Relaxed point defects in MgSn3Ag2Se4S4 (C2/m)

Each is one defect in a periodic cell, named by the atoms that it adds and removes. Nearby atoms may have rearranged, and its site needn't be the most stable one. Unless it was free, the lattice is the bulk crystal's, which may come from another functional.

One Ag vacancy (Ag11Mg6S24Se24Sn18, net moment 1 μB), relaxed in r2SCAN:
83
Lattice="-4.6848 0 -12.607 11.712 11.7239 31.5175 18.2105 0 12.6691" pbc="T T T"
Se -2.331 0 -10.913
Mg 4.438 0 -6.256
Se -0.024 0 -4.741
Se 6.612 0 -4.659
Sn -1.14 1.935 -3.157
Sn 2.215 0 -3.14
S 0.973 1.739 -1.662
Se 4.453 0 -1.539
Ag 8.767 0 -1.269
Mg -0.008 0 -0.024
Se 9.062 0 1.58
Se 2.289 3.903 1.572
S 5.733 2.078 1.726
Sn 7.893 1.948 3.141
Ag 4.554 0 3.168
Sn 11.319 0 3.194
Sn 1.22 1.949 3.186
Sn 4.557 3.868 3.163
Sn 1.174 5.856 3.16
Se 6.759 0 4.633
S 10.013 1.723 4.636
S 3.38 2.077 4.601
S 3.308 5.612 4.621
Se 13.576 0 4.809
Se 6.825 3.903 4.755
Mg 2.377 3.876 6.304
Ag 7.116 3.931 7.582
Ag 13.872 0 7.657
Se 4.544 3.914 7.94
Se 11.395 3.905 7.897
S 8.14 1.739 7.989
S 14.929 2.17 8.054
Sn 10.254 1.935 9.485
Sn 13.662 3.91 9.498
Sn 3.517 5.868 9.463
S 12.396 2.17 10.942
S 12.405 5.648 10.948
S 5.651 6.112 10.925
Se 16.027 0 11.048
Se 9.254 3.914 10.994
Se 15.929 3.905 11.099
Ag 6.683 3.932 11.351
Mg 11.421 3.877 12.629
Mg 4.72 7.848 12.608
Ag 16.217 3.886 13.936
Ag 9.458 7.792 13.886
Se 13.626 3.886 14.237
Se 6.887 7.81 14.243
S 10.49 5.612 14.313
S 17.31 1.723 14.36
Sn 12.624 5.856 15.774
Sn 5.887 9.789 15.753
S 8.001 9.985 17.249
S 14.748 6.075 17.251
Se 11.597 7.809 17.298
Se 18.383 3.886 17.366
Ag 15.792 3.886 17.668
Ag 9.025 7.792 17.654
Mg 13.764 7.847 18.933
Ag 18.559 7.838 20.24
Se 9.316 7.821 20.482
Se 15.968 7.838 20.541
S 12.833 6.112 20.616
S 12.76 9.646 20.637
S 19.604 5.648 20.655
Sn 14.967 5.868 22.078
Sn 11.584 7.856 22.074
Sn 8.247 9.775 22.096
Sn 14.92 9.776 22.051
S 10.407 9.647 23.511
S 17.041 10.001 23.546
Se 13.852 7.821 23.666
Se 20.725 7.838 23.67
Ag 18.134 7.838 23.972
Se 18.422 7.819 26.808
S 15.168 9.985 26.899
S 21.946 6.076 26.959
S 21.956 9.554 26.965
Sn 20.69 7.813 28.409
Sn 17.281 9.789 28.396
S 19.423 9.554 29.853
Se 22.956 7.819 30.01
S 24.337 10.001 33.27
